Relaxed structures from a DFT study of Bi on In's site in In2O3 (Ia-3)

They can include metastable forms and reference structures, such as a clean host or a free molecule. Learned potentials proposed many of the starting structures, and made any amorphous part.

A periodic cell (BiIn63O96), relaxed in r2SCAN:
160
Lattice="-10.1569 0 10.1569 -10.1569 0 -10.1569 0 -10.1569 -10.1569" pbc="T T T"
In -10.508 -10.156 -17.776
O -8.962 -9.045 -16.807
O -11.731 -8.959 -16.354
In -10.155 -7.623 -15.594
In -7.618 -9.814 -15.235
O -13.67 -8.966 -14.129
O -11.269 -6.654 -14.069
O -9.04 -8.588 -14.04
O -6.275 -9.045 -13.663
In -4.729 -10.156 -12.694
In -12.675 -7.663 -12.731
In -7.609 -7.618 -12.7
In -10.46 -5.097 -12.743
O -11.349 -9.088 -11.727
O -8.935 -6.196 -11.734
O -14.113 -8.587 -11.354
O -3.961 -8.586 -11.352
O -6.186 -6.648 -11.355
O -11.655 -6.361 -11.354
O -11.177 -3.476 -11.419
O -8.575 -8.967 -11.282
In -10.129 -7.655 -10.504
In -12.697 -9.824 -10.156
In -2.54 -9.807 -10.156
In -7.615 -5.421 -10.159
Bi -12.697 -4.765 -10.156
In -15.264 -7.655 -9.809
In -5.079 -7.615 -9.812
In -10.134 -2.513 -9.81
O -16.818 -8.967 -9.031
O -6.656 -8.95 -9.042
O -11.281 -8.587 -8.959
O -1.118 -8.586 -8.961
O -9.047 -6.646 -8.962
O -13.739 -6.361 -8.958
O -3.511 -6.275 -9.041
O -8.583 -3.882 -9.04
O -11.737 -1.195 -9.043
O -14.217 -3.476 -8.894
O -14.044 -9.088 -8.586
O -3.887 -9.04 -8.585
O -16.459 -6.196 -8.579
O -6.279 -6.191 -8.586
O -8.957 -1.107 -8.582
O -11.312 -3.882 -8.511
In -5.432 -10.147 -7.615
In -12.719 -7.663 -7.582
In -17.785 -7.618 -7.613
In -7.62 -7.613 -7.619
In -2.542 -7.616 -7.619
In -14.934 -5.097 -7.57
In -9.8 -5.076 -7.6
In -4.735 -5.078 -7.618
In -12.721 -2.512 -7.593
In -7.615 -2.541 -7.617
O -11.363 -6.199 -6.66
O -1.201 -6.194 -6.661
O -8.964 -9.036 -6.65
O -16.452 -3.955 -6.631
O -6.274 -3.964 -6.65
O -14.05 -1.1 -6.634
O -16.353 -8.588 -6.273
O -6.199 -8.579 -6.273
O -3.966 -6.648 -6.273
O -9.031 -3.502 -6.268
O -11.275 -1.562 -6.27
O -11.723 -8.966 -6.184
O -14.125 -6.654 -6.244
O -18.747 -6.274 -6.192
O -8.586 -6.273 -6.191
O -13.678 -3.882 -6.181
O -3.509 -3.883 -6.193
O -6.651 -1.2 -6.191
In -10.157 -7.613 -5.424
In -15.243 -2.531 -5.413
In -5.077 -2.542 -5.421
In -7.618 -9.805 -5.078
In -12.697 -5.424 -5.073
In -2.54 -5.424 -5.083
In -17.775 -4.734 -5.078
In -7.618 -4.727 -5.078
In -12.692 -0.346 -5.074
In -15.239 -7.623 -4.719
In -5.079 -7.613 -4.732
In -10.16 -2.542 -4.735
O -13.662 -8.959 -3.959
O -16.803 -6.274 -3.964
O -6.651 -6.272 -3.965
O -11.728 -3.883 -3.963
O -1.559 -3.882 -3.975
O -8.586 -1.2 -3.965
O -9.037 -8.579 -3.883
O -11.271 -6.648 -3.882
O -16.346 -3.506 -3.873
O -6.206 -3.502 -3.888
O -14.119 -1.568 -3.877
O -3.962 -1.562 -3.886
O -6.273 -9.036 -3.506
O -14.035 -6.194 -3.495
O -3.873 -6.199 -3.496
O -19.099 -3.955 -3.525
O -8.963 -3.964 -3.506
O -11.354 -1.124 -3.512
In -5.437 -5.076 -2.556
In -2.516 -2.512 -2.563
In -9.805 -10.147 -2.541
In -12.694 -7.616 -2.537
In -7.616 -7.613 -2.537
In -15.577 -5.077 -2.536
In -10.502 -5.078 -2.538
In -17.769 -2.533 -2.539
In -12.697 -2.542 -2.538
In -7.622 -2.541 -2.539
In -14.891 -0.001 -2.536
In -9.806 -0.013 -2.547
O -11.35 -9.04 -1.571
O -8.958 -6.191 -1.57
O -14.036 -3.963 -1.566
O -3.925 -3.882 -1.646
O -16.429 -1.112 -1.568
O -6.28 -1.107 -1.574
O -6.19 -6.646 -1.194
O -11.272 -3.509 -1.198
O -19.181 -1.55 -1.197
O -9.039 -1.574 -1.196
O -8.581 -8.95 -1.114
O -11.726 -6.275 -1.115
O -16.805 -3.877 -1.115
O -6.654 -3.882 -1.116
O -13.667 -1.203 -1.116
O -3.5 -1.195 -1.113
In -10.158 -7.615 -0.344
In -15.234 -2.54 -0.342
In -5.103 -2.513 -0.346
In -7.622 -5.421 0.003
In -12.697 -4.735 0
In -17.771 -0.341 -0.002
In -7.623 -0.341 0.003
In -10.16 -2.54 0.343
O -8.589 -3.877 1.116
O -11.727 -1.203 1.117
O -9.05 -6.648 1.199
O -14.121 -3.509 1.199
O -16.355 -1.574 1.197
O -6.212 -1.55 1.198
O -11.357 -3.963 1.567
O -8.965 -1.112 1.569
In -9.817 -5.077 2.537
In -12.697 -2.542 2.539
In -7.625 -2.533 2.54
In -15.588 -0.013 2.548
In -10.502 -0.001 2.537
O -14.04 -1.124 3.513
O -9.048 -3.506 3.874
O -11.274 -1.568 3.878
O -6.654 -1.192 3.963
In -12.701 -0.346 5.075
In -10.15 -2.531 5.414
O -8.583 -1.192 6.195
O -11.344 -1.1 6.635
